Relaxed structures from a DFT study of these cases:
- an O vacancy with added H near the interface of amorphous SiO2 on amorphous InGaZnO4 (model 2)
- an O vacancy near the interface of amorphous SiO2 on amorphous InGaZnO4 (model 2)

They can include metastable forms and reference structures, such as a clean host or a free molecule. Learned potentials proposed many of the starting structures, and made any amorphous part.

A periodic cell (Ga20HIn20O149Si35Zn20, net moment 1 μB), relaxed in r2SCAN:
245
Lattice="11 0 0 0 11 0 0 0 26.7144" pbc="T T T"
In 10.982 9.026 0.042
In 8.404 5.786 0.088
O 3.523 9.036 0.137
Zn 9.031 1.157 0.24
O 6.992 1.446 0.171
O 7.249 3.948 0.528
Zn 10.744 3.51 0.583
O 6.706 6.905 0.735
O 6.801 9.482 0.898
Zn 5.912 0.175 1.027
O 9.745 10.538 0.991
Ga 2.553 10.509 1.081
Zn 2.653 7.543 1.211
O 9.726 7.797 1.272
Zn 2.382 2.546 1.694
O 3.94 6.233 1.684
O 4.227 0.018 1.803
O 9.567 2.417 1.802
O 1.44 9.16 1.776
O 1.046 4.068 1.973
O 1.632 0.846 2.125
O 9.07 5.321 2.091
In 8.484 9.216 2.265
Zn 10.575 0.702 2.437
Zn 10.686 6.56 2.36
In 7.883 3.43 2.574
In 5.705 6.66 2.584
O 3.539 3.301 2.971
O 1.467 6.827 2.978
In 2.832 5.221 3.175
O 6.611 1.986 3.364
O 7.45 7.635 3.451
Ga 4.557 10.252 3.482
O 8.947 10.796 3.548
O 6.726 5.06 3.635
Ga 1.609 8.599 3.587
In 0.021 3.574 3.711
O 3.499 8.754 3.742
O 6.363 10.184 3.745
Ga 8.466 5.976 3.831
Zn 4.834 2.401 4.04
Zn 1.954 0.878 4.205
O 0.178 1.625 4.244
Ga 7.368 0.653 4.44
O 9.135 4.07 4.395
O 4.41 6.257 4.425
O 10.026 6.774 4.41
O 3.866 0.631 4.498
O 0.956 10.053 4.551
Zn 10.106 0.096 5.141
O 1.532 4.612 5.051
Zn 6.867 8.668 5.105
Ga 5.722 5.145 5.33
Ga 3.7 7.725 5.458
O 4.557 3.649 5.63
O 1.697 7.819 5.618
O 8.655 1.314 5.662
In 0.269 6.193 5.989
O 5.026 9.016 5.957
O 6.634 6.719 6.143
O 8.245 9.565 6.133
O 6.19 0.977 6.212
Ga 2.752 3.621 6.154
O 2.38 1.799 6.321
In 9.032 3.227 6.399
O 7.052 4.218 6.393
Ga 1.21 9.55 6.36
In 4.324 0.097 6.523
O 0.035 10.897 6.927
O 3.935 6.71 7.039
O 9.57 5.296 7.104
Zn 7.84 0.378 7.302
Zn 6.144 2.698 7.257
Ga 7.737 5.773 7.328
O 2.734 9.877 7.28
Ga 0.897 1.466 7.431
O 10.875 2.989 7.427
Zn 5.563 7.752 7.487
H 10.602 8.46 7.472
Ga 9.009 8.819 7.591
O 2.667 4.176 7.914
O 8.025 2.264 8.131
O 0.997 6.278 8.159
Ga 2.94 6.003 8.38
O 8.205 7.363 8.377
O 4.455 0.608 8.596
Zn 10.985 4.551 8.604
O 8.359 10.109 8.805
Zn 3.317 2.558 8.879
O 5.346 3.089 8.963
O 1.678 1.432 9.102
O 7.195 5.206 9.076
O 5.424 8.705 9.073
In 3.58 9.724 9.198
Ga 0.731 7.765 9.446
O 2.612 7.733 9.618
Ga 8.608 2.701 9.801
O 4.151 5.748 9.818
Ga 8.693 6.154 9.847
Ga 5.638 4.646 9.916
O 0.517 9.559 10.008
Zn 9.823 10.559 10.033
O 9.512 4.386 10.141
O 9.964 1.495 10.153
O 10.31 7.064 10.308
In 7.029 8.945 10.33
In 5.286 1.355 10.418
Ga 0.688 2.008 10.522
O 3.694 2.643 10.853
O 1.054 3.817 10.859
O 7.354 2.163 11.092
O 3.489 10.596 11.079
Ga 3.726 7.072 11.172
O 7.874 7.114 11.206
O 6.095 10.629 11.325
O 8.739 9.737 11.546
Ga 2.752 3.914 11.679
O 5.896 4.742 11.751
In 1.569 10.128 11.753
Zn 10.594 4.684 11.922
O 5.311 7.87 11.899
O 0.896 1.103 12.101
O 2.992 5.685 12.264
In 9.641 7.944 12.308
O 2.706 8.27 12.306
In 7.639 0.41 12.445
Zn 6.923 3.393 12.664
In 6.683 6.403 12.796
In 4.4 9.658 12.779
O 10.784 6.301 12.888
Zn 1.472 7.046 13.198
O 0.302 9.08 13.306
O 2.611 3.408 13.447
O 6.199 1.839 13.494
O 8.081 4.739 13.53
O 10.347 3.473 13.618
O 2.44 10.509 13.815
O 8.997 0.744 13.86
In 0.956 2.106 13.896
O 8.152 7.578 13.867
O 5.618 10.478 14.212
In 3.472 5.074 14.287
O 5.286 6.221 14.439
Si 1.138 9.864 14.496
Si 9.179 4.11 14.579
Si 5.626 0.998 14.768
O 0.171 0.075 15.02
O 2.173 6.498 15.103
Si 9.528 0.001 15.157
O 4.167 1.54 15.236
O 8.955 9.516 15.344
O 8.306 3.046 15.443
Si 8.162 8.124 15.39
O 4.026 8.241 15.633
O 1.644 2.472 15.745
O 9.85 5.042 15.749
Si 5.299 7.241 15.734
O 6.6 8.153 15.843
O 1.434 8.914 15.762
O 6.606 1.167 16.063
Si 3.171 2.41 16.143
Si 2.521 7.768 16.068
O 3.886 3.983 16.171
O 9.196 0.805 16.51
Si 7.993 1.877 16.506
O 8.884 7.266 16.534
O 5.086 6.227 16.982
Si 9.403 5.85 17.085
Si 4.649 4.745 17.445
O 2.544 7.516 17.649
O 3.18 1.942 17.677
O 5.918 3.897 17.883
O 8.232 5.088 17.903
O 7.985 2.442 18.017
O 10.569 6.161 18.164
O 0.753 0.775 18.403
Si 7.407 3.851 18.527
O 3.623 4.827 18.662
Si 2.021 1.767 18.784
Si 2.573 7.914 19.217
O 9.87 9.766 19.249
O 1.395 3.182 19.252
O 2.991 9.45 19.476
Si 10.854 0.047 19.556
Si 10.853 6.54 19.722
O 1.125 7.526 19.799
O 2.888 1.081 19.973
O 3.643 7.034 20.03
O 7.386 3.892 20.136
Si 3.787 5.441 20.162
O 9.918 1.13 20.34
O 9.678 7.418 20.432
O 0.117 5.137 20.51
Si 2.553 10.607 20.535
Si 9.284 8.983 20.594
O 0.955 10.508 20.63
Si 1.25 3.979 20.655
O 5.247 5.218 20.737
O 7.69 9.046 20.948
O 2.642 4.727 21.041
Si 6.497 4.447 21.375
Si 9.382 0.587 21.781
O 0.974 2.846 21.774
O 9.811 9.975 21.826
O 7.76 0.536 21.875
O 3.182 10.494 21.989
O 5.897 3.228 22.246
Si 7.23 10.01 22.204
O 7.326 5.485 22.259
O 5.639 9.871 22.295
O 10.023 1.511 22.935
Si 4.401 10.607 23.017
Si 0.449 2.254 23.173
O 4.89 1.096 23.39
O 9.612 4.989 23.388
O 8.811 7.408 23.36
Si 8.255 5.884 23.518
Si 5.328 2.624 23.612
O 7.828 9.733 23.695
O 1.375 1.207 24.013
O 3.973 3.367 24.168
O 0.463 3.475 24.216
O 0.939 6.001 24.26
Si 8.861 8.673 24.371
O 3.891 9.91 24.371
Si 10.772 4.893 24.483
O 6.477 2.81 24.753
O 3.215 7.345 24.79
O 10.3 9.184 24.82
O 7.556 5.638 24.924
Si 2.054 6.369 25.375
O 5.584 8.314 25.443
Si 4.003 8.651 25.364
Si 1.21 1.258 25.641
Si 3.472 3.521 25.697
O 8.158 8.191 25.781
O 2.756 4.954 25.893
O 10.232 4.909 26.034
O 10.792 1.823 26.188
O 2.392 2.354 26.225
O 1.54 10.798 26.243
Si 6.376 2.902 26.374
Si 6.737 8.252 26.542
O 1.295 7.139 26.578
O 4.766 3.176 26.659

A periodic cell (Ga20HIn20O149Si35Zn20, charge +1), relaxed in r2SCAN:
245
Lattice="11 0 0 0 11 0 0 0 26.7144" pbc="T T T"
O 7.045 1.416 0.139
In 0.03 8.96 0.05
O 3.547 9.014 0.128
In 8.47 5.81 0.154
Zn 9.076 1.1 0.256
O 7.326 3.908 0.481
Zn 10.756 3.479 0.587
O 6.688 6.881 0.68
O 6.793 9.456 0.912
Zn 5.928 0.166 0.969
O 9.783 10.474 1.02
Ga 2.585 10.455 1.111
Zn 2.667 7.511 1.211
O 9.754 7.702 1.242
Zn 2.368 2.471 1.696
O 3.927 6.2 1.701
O 1.506 9.095 1.839
O 4.281 10.962 1.819
O 9.607 2.371 1.865
O 1.044 3.992 2.014
O 1.667 0.769 2.185
O 9.053 5.276 2.184
In 8.5 9.13 2.223
Zn 10.604 0.6 2.476
In 7.873 3.391 2.531
Zn 10.628 6.505 2.47
In 5.724 6.595 2.529
O 3.572 3.256 2.904
O 1.452 6.752 2.999
In 2.804 5.147 3.148
O 6.638 1.874 3.334
O 7.452 7.598 3.34
O 6.641 4.889 3.468
Ga 4.608 10.178 3.476
O 8.963 10.654 3.586
In 10.923 3.45 3.671
Ga 1.684 8.492 3.658
O 3.583 8.679 3.829
Zn 4.824 2.277 3.943
O 6.375 10.07 3.901
Ga 8.347 5.948 4.031
Zn 1.94 0.764 4.281
O 0.155 1.518 4.269
Ga 7.406 0.567 4.416
O 4.437 6.144 4.434
O 3.883 0.535 4.511
O 9.087 3.988 4.459
O 10.02 6.694 4.461
O 0.976 9.913 4.64
O 1.484 4.504 5.032
Ga 5.734 4.937 5.164
Zn 6.986 8.52 5.168
Zn 10.116 10.934 5.191
O 4.523 3.501 5.537
Ga 3.799 7.599 5.498
O 7.11 6.43 5.571
O 1.809 7.66 5.625
O 8.66 1.19 5.683
In 0.285 6.097 5.979
Ga 2.741 3.524 6.088
O 5.158 8.834 6.133
O 6.224 0.855 6.262
O 2.335 1.725 6.296
O 8.427 9.362 6.302
In 8.984 3.127 6.414
O 6.934 4.077 6.401
Ga 1.195 9.397 6.461
In 4.393 10.958 6.502
O 0.029 10.841 6.965
O 9.475 5.234 7.137
O 4.043 6.587 7.089
Ga 7.626 5.669 7.208
O 2.783 9.844 7.24
Zn 7.881 0.244 7.311
Zn 6.108 2.55 7.276
Ga 0.864 1.407 7.406
O 10.833 2.923 7.441
H 0.354 8.537 7.644
O 2.708 4.09 7.847
Zn 5.388 7.792 7.816
Ga 8.609 8.546 7.906
O 8.008 2.157 8.148
O 0.97 6.095 8.138
O 7.251 7.328 8.149
Ga 2.881 5.921 8.331
O 4.459 0.582 8.588
Zn 10.906 4.484 8.581
Zn 3.27 2.502 8.84
O 5.318 3.065 8.947
O 7.222 5.003 9.033
O 9.691 7.401 9.013
O 8.08 9.999 8.982
O 1.649 1.317 9.104
Ga 0.544 7.829 9.192
In 3.353 9.86 9.233
O 2.388 7.803 9.527
O 4.979 8.527 9.559
Ga 8.552 2.699 9.801
O 4.112 5.779 9.772
Ga 8.55 6.063 9.782
Ga 5.583 4.636 9.874
O 9.924 1.492 10.147
O 9.495 4.414 10.153
Zn 9.576 10.59 10.159
In 5.234 1.415 10.408
Ga 0.669 1.979 10.506
O 0.066 9.281 10.463
In 6.795 8.961 10.563
O 3.668 2.745 10.81
O 1.031 3.798 10.798
Ga 3.843 7.262 10.993
O 7.306 2.179 11.107
O 3.338 10.76 11.092
O 8 7.139 11.164
O 5.929 10.738 11.422
Ga 2.726 4.043 11.602
O 5.946 4.844 11.677
O 8.503 9.821 11.712
In 1.489 10.129 11.794
Zn 10.583 4.685 11.881
O 10.95 6.56 12.03
O 0.818 1.117 12.119
O 5.443 7.953 12.066
O 3.043 5.809 12.18
O 2.823 8.385 12.184
In 9.668 8.167 12.279
In 7.462 0.479 12.621
Zn 6.91 3.47 12.607
In 6.775 6.436 12.819
In 4.351 9.794 12.814
Zn 1.544 7.103 12.977
O 2.572 3.523 13.372
O 0.371 9.008 13.419
O 8.095 4.774 13.497
O 6.146 2.024 13.564
O 10.401 3.647 13.596
O 9.011 0.859 13.838
O 2.442 10.538 13.829
In 0.967 2.19 13.854
O 8.341 7.521 13.869
In 3.472 5.157 14.224
O 5.656 10.642 14.204
O 5.33 6.182 14.426
Si 9.187 4.188 14.574
Si 1.163 9.902 14.567
Si 5.593 1.149 14.823
O 0.165 0.119 15.002
O 2.133 6.611 14.961
Si 9.522 0.08 15.129
O 8.927 9.594 15.231
O 4.108 1.62 15.252
O 8.38 3.09 15.434
Si 8.227 8.161 15.359
O 4.058 8.232 15.57
O 1.605 2.587 15.705
O 9.814 5.182 15.707
Si 5.336 7.237 15.693
O 6.64 8.155 15.71
O 1.504 9.013 15.856
Si 2.542 7.793 16.026
O 6.584 1.313 16.103
Si 3.121 2.52 16.15
O 3.851 4.079 16.159
O 9.167 0.828 16.505
Si 8.014 1.954 16.523
O 8.933 7.4 16.578
O 5.137 6.271 16.976
Si 9.389 5.94 17.091
Si 4.662 4.796 17.44
O 2.592 7.453 17.591
O 3.128 2.031 17.668
O 5.925 3.914 17.84
O 8.179 5.188 17.855
O 8.048 2.543 18.019
O 10.563 6.149 18.174
O 0.739 0.82 18.4
Si 7.403 3.932 18.516
O 3.664 4.86 18.678
Si 2.006 1.803 18.802
Si 2.591 7.916 19.153
O 9.866 9.796 19.243
O 1.395 3.211 19.299
O 2.994 9.464 19.37
Si 10.861 0.066 19.556
Si 10.871 6.556 19.725
O 1.14 7.546 19.73
O 2.905 1.082 19.942
O 3.652 7.071 20.012
O 7.379 3.974 20.12
Si 3.809 5.483 20.18
O 9.947 1.151 20.362
O 9.704 7.441 20.431
O 0.143 5.174 20.54
Si 2.578 10.593 20.475
Si 9.304 9.004 20.595
O 0.982 10.498 20.593
Si 1.271 4.013 20.7
O 5.264 5.292 20.779
O 7.715 9.056 20.96
O 2.669 4.762 21.057
Si 6.502 4.48 21.394
Si 9.408 0.595 21.798
O 1.007 2.884 21.828
O 9.847 9.986 21.825
O 7.785 0.542 21.889
O 3.23 10.442 21.915
O 5.882 3.234 22.217
Si 7.261 10.013 22.222
O 7.349 5.465 22.316
O 5.675 9.848 22.33
O 10.055 1.508 22.957
Si 4.407 10.585 22.991
Si 0.478 2.248 23.208
O 4.874 1.086 23.346
O 9.648 4.977 23.422
O 8.842 7.402 23.381
Si 5.33 2.607 23.583
Si 8.294 5.878 23.561
O 7.884 9.745 23.703
O 1.401 1.186 24.04
O 3.986 3.343 24.176
O 0.476 3.441 24.283
O 0.986 5.962 24.267
O 3.86 9.898 24.341
Si 8.899 8.674 24.384
Si 10.805 4.875 24.519
O 6.5 2.776 24.71
O 3.263 7.312 24.788
O 10.344 9.169 24.839
O 7.623 5.649 24.981
Si 4.016 8.648 25.342
Si 2.103 6.338 25.373
O 5.608 8.359 25.406
Si 1.243 1.224 25.667
Si 3.511 3.491 25.712
O 8.183 8.225 25.798
O 2.796 4.926 25.918
O 10.279 4.905 26.076
O 10.825 1.78 26.235
O 2.427 2.321 26.256
Si 6.433 2.879 26.33
O 1.564 10.767 26.284
Si 6.743 8.247 26.519
O 4.825 3.142 26.647
O 1.337 7.123 26.564

A periodic cell (Ga20HIn20O149Si35Zn20, charge +1), relaxed in r2SCAN:
245
Lattice="11 0 0 0 11 0 0 0 26.7144" pbc="T T T"
In 8.374 5.764 0.034
In 10.992 9.053 0.035
O 3.544 9.076 0.147
Zn 9.029 1.179 0.247
O 6.994 1.436 0.208
O 7.258 3.929 0.511
Zn 10.751 3.533 0.571
O 6.706 6.901 0.718
O 6.803 9.476 0.902
Zn 5.888 0.149 1.012
O 9.746 10.565 0.992
Ga 2.558 10.517 1.092
Zn 2.667 7.584 1.21
O 9.754 7.848 1.271
Zn 2.398 2.545 1.684
O 3.95 6.277 1.666
O 4.216 0.06 1.834
O 1.462 9.168 1.808
O 9.6 2.451 1.859
O 1.053 4.08 1.973
O 9.063 5.348 2.039
O 1.603 0.857 2.129
Zn 10.721 6.561 2.27
In 8.505 9.246 2.253
Zn 10.543 0.694 2.466
In 7.877 3.475 2.57
In 5.713 6.716 2.566
O 3.573 3.34 2.909
O 1.47 6.821 3.012
In 2.851 5.238 3.142
O 6.588 2.076 3.406
O 7.452 7.703 3.424
Ga 4.556 10.325 3.528
O 8.926 10.855 3.537
O 6.745 5.123 3.614
Ga 1.611 8.592 3.622
In 10.998 3.486 3.65
Ga 8.473 6.031 3.768
O 3.498 8.826 3.775
O 6.357 10.262 3.793
Zn 1.904 0.74 4.139
Zn 4.796 2.467 4.068
O 0.218 1.601 4.346
O 10.029 6.863 4.277
O 9.172 4.108 4.364
O 4.424 6.328 4.376
O 3.796 0.698 4.533
Ga 7.358 0.745 4.454
O 0.89 9.98 4.619
O 1.531 4.595 5.018
Zn 6.968 8.751 5.123
Zn 10.033 0.027 5.192
Ga 5.715 5.234 5.312
Ga 3.753 7.789 5.449
O 4.507 3.775 5.601
O 1.765 7.776 5.648
O 8.657 1.388 5.672
In 0.278 6.202 5.765
O 5.057 9.102 5.979
O 6.659 6.828 6.064
O 8.43 9.594 6.128
O 6.188 1.033 6.234
Ga 2.759 3.771 6.218
In 9.049 3.313 6.416
O 7.01 4.286 6.361
In 4.313 0.166 6.547
Ga 1.106 9.467 6.48
O 2.572 1.976 6.651
O 9.454 5.402 6.858
O 0.024 10.968 6.941
O 4.085 6.701 6.975
O 2.697 9.974 7.235
Zn 7.876 0.429 7.314
Zn 6.182 2.763 7.256
Ga 7.705 5.871 7.272
Ga 0.902 1.496 7.415
O 10.932 3.068 7.406
Zn 5.656 7.862 7.468
Ga 9.231 8.864 7.626
H 10.484 5.914 7.831
O 2.591 4.453 7.988
O 0.47 6.141 7.992
O 8.038 2.345 8.141
O 8.22 7.435 8.337
Ga 3.083 6.244 8.398
O 4.459 0.58 8.629
Zn 0.704 4.261 8.75
Zn 3.336 2.464 8.785
O 8.335 10.149 8.787
O 5.264 3.171 8.895
O 7.167 5.278 9.005
O 1.613 1.528 9.125
O 2.289 7.765 9.148
Ga 0.404 8.029 9.072
O 5.356 8.653 9.132
In 3.5 9.674 9.158
Ga 8.552 2.771 9.845
O 4.222 5.936 9.843
Ga 8.675 6.18 9.842
Ga 5.643 4.696 9.875
O 0.439 9.704 10.038
Zn 9.738 10.641 10.077
O 9.892 1.564 10.235
O 10.278 7.15 10.24
O 9.329 4.423 10.324
In 7.051 8.977 10.275
In 5.267 1.349 10.421
Ga 0.631 1.969 10.582
O 3.683 2.649 10.805
O 1.026 3.835 10.766
O 3.457 10.567 11.035
O 7.256 2.139 11.072
O 7.832 7.147 11.182
O 6.052 10.607 11.32
Ga 3.897 6.973 11.361
O 8.693 9.757 11.56
Ga 2.716 3.851 11.686
O 5.908 4.784 11.703
In 1.55 10.103 11.729
Zn 10.479 4.671 11.917
O 0.925 1.105 12.146
O 5.355 7.872 12.082
O 2.69 8.189 12.093
In 9.661 7.951 12.234
O 3.039 5.597 12.297
In 7.551 0.371 12.514
Zn 6.89 3.402 12.627
O 10.78 6.288 12.828
In 6.757 6.387 12.838
In 4.402 9.68 12.752
Zn 1.476 7.008 13.106
O 0.342 9.021 13.281
O 2.546 3.36 13.443
O 6.173 1.889 13.526
O 8.067 4.718 13.525
O 10.329 3.471 13.622
O 9.008 0.732 13.831
O 2.492 10.39 13.772
O 8.24 7.546 13.857
In 0.895 2.095 13.95
O 5.68 10.508 14.157
In 3.448 5.001 14.325
O 5.29 6.125 14.432
Si 1.165 9.809 14.473
Si 9.161 4.104 14.588
Si 5.635 1.005 14.787
O 0.195 0.04 14.961
O 2.166 6.483 15.048
Si 9.543 10.985 15.128
O 4.157 1.481 15.264
O 8.955 9.511 15.329
O 8.297 3.033 15.441
Si 8.192 8.1 15.375
O 4.041 8.184 15.592
O 9.831 5.043 15.745
Si 5.311 7.177 15.703
O 1.647 2.442 15.775
O 6.612 8.096 15.768
O 1.452 8.891 15.758
Si 2.533 7.73 16.042
O 6.627 1.144 16.073
Si 3.171 2.362 16.178
O 3.89 3.934 16.182
O 9.239 0.806 16.477
Si 8.017 1.859 16.508
O 8.893 7.27 16.551
O 5.102 6.186 16.971
Si 9.393 5.843 17.094
Si 4.665 4.709 17.451
O 2.562 7.473 17.621
O 3.187 1.904 17.709
O 5.927 3.846 17.878
O 8.213 5.076 17.893
O 8.02 2.422 18.017
O 10.559 6.131 18.173
O 0.75 0.76 18.414
Si 7.416 3.824 18.526
O 3.635 4.799 18.661
Si 2.018 1.744 18.812
Si 2.58 7.891 19.188
O 1.403 3.167 19.265
O 9.848 9.76 19.255
O 2.992 9.431 19.441
Si 10.85 0.025 19.563
Si 10.857 6.528 19.725
O 1.13 7.514 19.767
O 2.873 1.053 20.005
O 3.647 7.018 20.011
O 7.392 3.862 20.133
Si 3.797 5.428 20.157
O 9.935 1.119 20.357
O 9.688 7.409 20.442
O 0.132 5.132 20.522
Si 2.547 10.562 20.527
Si 9.282 8.972 20.605
O 0.95 10.454 20.62
Si 1.262 3.973 20.664
O 5.263 5.215 20.722
O 2.659 4.715 21.044
O 7.69 9.031 20.966
Si 6.511 4.447 21.364
Si 9.388 0.578 21.793
O 0.984 2.846 21.79
O 9.81 9.964 21.839
O 7.764 0.53 21.885
O 3.172 10.422 21.982
O 7.36 5.499 22.214
Si 7.232 10.005 22.212
O 5.91 3.252 22.266
O 5.641 9.868 22.308
O 10.027 1.506 22.949
Si 4.389 10.601 23.003
Si 0.45 2.253 23.182
O 4.846 1.109 23.337
O 9.629 4.991 23.38
O 8.837 7.409 23.361
Si 8.27 5.886 23.487
Si 5.316 2.618 23.605
O 7.824 9.727 23.708
O 1.372 1.206 24.034
O 3.972 3.371 24.181
O 0.469 3.474 24.232
O 0.952 6.007 24.277
Si 8.871 8.675 24.368
O 3.893 9.934 24.381
Si 10.783 4.898 24.478
O 6.461 2.754 24.762
O 3.216 7.362 24.823
O 10.302 9.205 24.823
O 7.54 5.623 24.877
Si 2.06 6.374 25.396
O 5.589 8.333 25.443
Si 4.01 8.675 25.368
Si 1.202 1.266 25.655
Si 3.474 3.524 25.707
O 8.171 8.173 25.78
O 2.76 4.957 25.917
O 10.229 4.921 26.027
O 10.787 1.837 26.211
O 2.387 2.357 26.247
O 1.526 10.806 26.268
Si 6.368 2.877 26.376
Si 6.747 8.253 26.533
O 1.297 7.141 26.605
O 4.765 3.168 26.671

A periodic cell (Ga20HIn20O149Si35Zn20, charge +1), relaxed in r2SCAN:
245
Lattice="11 0 0 0 11 0 0 0 26.7144" pbc="T T T"
O 7.038 1.393 0.132
In 0.031 8.94 0.064
O 3.548 9.003 0.129
In 8.463 5.791 0.164
Zn 9.073 1.075 0.261
O 7.324 3.886 0.488
Zn 10.735 3.458 0.615
O 6.679 6.864 0.683
O 6.78 9.437 0.92
Zn 5.915 0.147 0.958
O 9.778 10.448 1.028
Ga 2.576 10.444 1.119
Zn 2.675 7.492 1.214
O 9.745 7.672 1.239
Zn 2.345 2.453 1.719
O 3.922 6.167 1.712
O 1.514 9.076 1.845
O 4.271 10.963 1.82
O 9.588 2.333 1.868
O 1.02 3.967 2.044
O 1.646 0.748 2.2
O 9.041 5.249 2.187
In 8.496 9.104 2.223
Zn 10.578 0.583 2.502
In 7.872 3.364 2.541
Zn 10.624 6.476 2.469
In 5.714 6.576 2.536
O 3.538 3.231 2.947
O 1.45 6.732 2.976
In 2.789 5.134 3.17
O 6.621 1.854 3.346
O 7.44 7.578 3.344
O 6.641 4.868 3.477
Ga 4.603 10.157 3.468
O 8.953 10.63 3.591
In 10.938 3.436 3.733
Ga 1.716 8.456 3.663
O 3.618 8.639 3.809
O 6.364 10.049 3.912
Zn 4.805 2.239 3.956
Ga 8.34 5.927 4.022
Zn 1.904 0.697 4.29
O 0.131 1.484 4.308
Ga 7.393 0.541 4.415
O 10.01 6.662 4.442
O 3.854 0.495 4.514
O 9.076 3.958 4.47
O 4.44 6.101 4.451
O 0.961 9.852 4.651
O 1.454 4.504 5.071
Ga 5.732 4.898 5.169
Zn 6.981 8.508 5.173
Zn 10.074 10.874 5.228
Ga 3.824 7.551 5.52
O 4.519 3.459 5.563
O 7.096 6.42 5.583
O 1.901 7.575 5.589
O 8.626 1.163 5.694
In 0.249 6.205 6.035
Ga 2.715 3.477 6.066
O 5.147 8.807 6.161
O 6.17 0.816 6.29
O 2.312 1.677 6.314
O 8.396 9.376 6.297
In 8.977 3.094 6.418
O 6.941 4.056 6.404
Ga 1.085 9.274 6.464
In 4.322 10.909 6.506
H 10.92 8.213 6.982
O 10.982 10.777 7.02
O 4.091 6.55 7.14
O 9.501 5.246 7.152
Ga 7.639 5.655 7.195
Zn 7.832 0.219 7.315
Zn 6.076 2.53 7.261
O 2.68 9.774 7.252
Ga 0.834 1.345 7.414
O 10.812 2.878 7.462
O 2.684 4.032 7.829
Zn 5.46 7.768 7.83
Ga 8.759 8.561 7.881
O 7.991 2.153 8.153
O 7.373 7.336 8.172
Ga 2.902 5.828 8.322
O 1.019 6.086 8.362
O 4.386 0.57 8.579
Zn 10.926 4.461 8.559
Zn 3.245 2.445 8.814
O 5.306 3.044 8.947
O 7.188 5.017 9.021
O 8.134 9.986 8.975
O 1.612 1.277 9.123
O 9.778 7.437 9.078
In 3.297 9.841 9.234
O 4.984 8.532 9.547
Ga 8.515 6.131 9.723
O 2.366 7.891 9.697
Ga 8.528 2.734 9.793
O 4.071 5.752 9.805
Ga 0.538 7.514 9.796
Ga 5.564 4.62 9.869
O 9.466 4.46 10.131
O 9.899 1.533 10.186
Zn 9.585 10.627 10.164
In 5.182 1.401 10.408
Ga 0.654 2.001 10.504
In 6.811 8.996 10.538
O 0.039 9.313 10.628
O 3.635 2.754 10.791
O 1.034 3.818 10.782
Ga 3.848 7.301 10.989
O 7.284 2.221 11.103
O 3.376 10.789 11.096
O 8.033 7.176 11.164
O 5.945 10.764 11.423
Ga 2.735 4.086 11.572
O 0.091 6.702 11.621
O 5.922 4.879 11.669
O 8.479 9.876 11.718
Zn 10.591 4.752 11.782
In 1.538 10.188 11.836
O 0.819 1.158 12.129
O 5.475 7.977 12.054
O 2.999 5.855 12.185
O 2.885 8.437 12.246
In 9.686 8.259 12.252
In 7.48 0.55 12.599
Zn 6.884 3.508 12.595
In 6.795 6.467 12.795
In 4.4 9.821 12.825
Zn 1.584 7.177 12.986
O 2.597 3.547 13.346
O 10.437 3.795 13.545
O 8.079 4.807 13.486
O 0.402 8.909 13.491
O 6.142 2.057 13.558
O 9.045 0.914 13.814
In 0.962 2.265 13.827
O 8.442 7.503 13.846
O 2.423 10.553 13.842
In 3.474 5.176 14.215
O 5.671 10.676 14.226
O 5.335 6.176 14.399
Si 9.198 4.252 14.546
Si 1.169 9.889 14.599
Si 5.598 1.189 14.825
O 0.155 0.094 14.999
O 2.136 6.632 14.964
Si 9.518 0.107 15.104
O 4.105 1.645 15.245
O 8.883 9.636 15.167
Si 8.264 8.172 15.322
O 8.447 3.108 15.394
O 6.671 8.124 15.636
O 4.085 8.228 15.571
O 1.596 2.62 15.683
O 9.802 5.24 15.694
Si 5.357 7.224 15.669
O 1.552 9.04 15.903
Si 2.57 7.8 16.041
O 6.593 1.391 16.096
Si 3.111 2.54 16.14
O 3.845 4.096 16.157
O 9.159 0.84 16.488
Si 8.042 2 16.501
O 8.969 7.462 16.576
O 5.167 6.267 16.958
Si 9.385 5.986 17.089
Si 4.67 4.803 17.436
O 2.625 7.438 17.599
O 3.108 2.038 17.651
O 5.931 3.916 17.836
O 8.154 5.249 17.837
O 8.097 2.607 17.988
O 10.558 6.154 18.177
O 0.733 0.821 18.398
Si 7.413 3.97 18.504
O 3.676 4.873 18.677
Si 2 1.802 18.798
Si 2.604 7.912 19.16
O 9.869 9.791 19.246
O 1.395 3.209 19.302
O 3.002 9.462 19.368
Si 10.861 0.064 19.558
Si 10.877 6.556 19.729
O 1.146 7.545 19.722
O 2.911 1.08 19.927
O 3.656 7.071 20.032
O 7.39 3.992 20.109
Si 3.817 5.481 20.186
O 9.946 1.147 20.364
O 9.713 7.439 20.438
O 0.151 5.173 20.541
Si 2.586 10.594 20.47
Si 9.309 9.001 20.601
O 0.989 10.5 20.59
Si 1.275 4.008 20.706
O 5.271 5.287 20.782
O 7.721 9.05 20.964
O 2.677 4.752 21.057
Si 6.511 4.477 21.395
Si 9.41 0.591 21.802
O 1.011 2.88 21.833
O 9.855 9.984 21.826
O 7.787 0.534 21.892
O 3.239 10.444 21.909
O 5.891 3.228 22.215
Si 7.266 10.005 22.228
O 7.357 5.459 22.319
O 5.68 9.836 22.334
O 10.057 1.505 22.958
Si 4.412 10.577 22.992
Si 0.482 2.241 23.214
O 4.885 1.078 23.342
O 9.647 4.964 23.436
O 8.844 7.393 23.39
Si 5.335 2.6 23.582
Si 8.296 5.868 23.571
O 7.892 9.738 23.707
O 1.4 1.176 24.046
O 3.987 3.328 24.178
O 0.48 3.431 24.29
O 0.98 5.95 24.276
O 3.859 9.889 24.338
Si 8.899 8.663 24.395
Si 10.803 4.861 24.535
O 6.503 2.771 24.711
O 3.259 7.305 24.785
O 10.344 9.155 24.851
O 7.619 5.64 24.988
Si 4.013 8.638 25.342
Si 2.103 6.327 25.376
O 5.605 8.347 25.405
Si 1.239 1.215 25.675
Si 3.51 3.477 25.716
O 8.175 8.219 25.804
O 2.8 4.916 25.917
O 10.277 4.885 26.09
O 10.819 1.767 26.239
O 2.422 2.313 26.265
Si 6.431 2.861 26.332
O 1.564 10.758 26.289
Si 6.734 8.231 26.524
O 4.823 3.125 26.649
O 1.34 7.111 26.568
